Relaxed crystal structures

MnFe4Ge (Cmmm), relaxed in r2SCAN:
{"group": "Cmmm", "cell": {"a": 4.138, "b": 8.613, "c": 4.133}, "sites": [["Fe", "4i", 0, 0.3272, 0], ["Fe", "4j", 0, 0.1739, 0.5], ["Mn", "2a", 0, 0, 0], ["Ge", "2c", 0.5, 0, 0.5]]}
